Relaxed crystal structures

CsSrF3 (Pnma), relaxed in r2SCAN:
{"group": "Pnma", "cell": {"a": 6.702, "b": 9.473, "c": 6.753}, "sites": [["Cs", "4c", 0.0085, 0.25, 0.9968], ["Sr", "4b", 0, 0, 0.5], ["F", "4c", 0.4946, 0.25, 0.0526], ["F", "8d", 0.2629, 0.028, 0.7373]]}

CsSrF3 (P4/mbm), relaxed in r2SCAN:
{"group": "P4/mbm", "cell": {"a": 6.691, "c": 4.793}, "sites": [["Cs", "2c", 0, 0.5, 0.5], ["Sr", "2a", 0, 0, 0], ["F", "2b", 0, 0, 0.5], ["F", "4g", 0.212, 0.712, 0]]}

CsSrF3 (Im-3), relaxed in r2SCAN:
{"group": "Im-3", "cell": {"a": 9.514}, "sites": [["Cs", "2a", 0, 0, 0], ["Cs", "6b", 0, 0.5, 0.5], ["Sr", "8c", 0.25, 0.25, 0.25], ["F", "24g", 0, 0.2667, 0.2314]]}

RbSrF3 (Pm-3m), relaxed in r2SCAN:
{"group": "Pm-3m", "cell": {"a": 4.725}, "sites": [["Rb", "1a", 0, 0, 0], ["Sr", "1b", 0.5, 0.5, 0.5], ["F", "3c", 0, 0.5, 0.5]]}

SrF2 (P42/mnm), relaxed in r2SCAN:
{"group": "P4_2/mnm", "cell": {"a": 5.488, "c": 3.867}, "sites": [["Sr", "2a", 0, 0, 0], ["F", "4f", 0.3102, 0.3102, 0]]}

CsRbSr2F6 (Fm-3m), relaxed in r2SCAN:
{"group": "Fm-3m", "cell": {"a": 9.491}, "sites": [["Cs", "4a", 0, 0, 0], ["Rb", "4b", 0.5, 0.5, 0.5], ["Sr", "8c", 0.25, 0.25, 0.25], ["F", "24d", 0, 0.25, 0.25]]}

CsRbSr2F6 (R32), relaxed in r2SCAN:
{"group": "R32", "cell": {"a": 6.699, "c": 16.115}, "sites": [["Cs", "3a", 0, 0, 0], ["Rb", "3b", 0, 0, 0.5], ["Sr", "6c", 0, 0, 0.2492], ["F", "9d", 0.4466, 0, 0], ["F", "9e", 0.5765, 0, 0.5]]}

CsSrF3 (R-3c), relaxed in r2SCAN:
{"group": "R-3c", "cell": {"a": 6.746, "c": 16.321}, "sites": [["Cs", "6a", 0, 0, 0.25], ["Sr", "6b", 0, 0, 0], ["F", "18e", 0.4556, 0, 0.25]]}
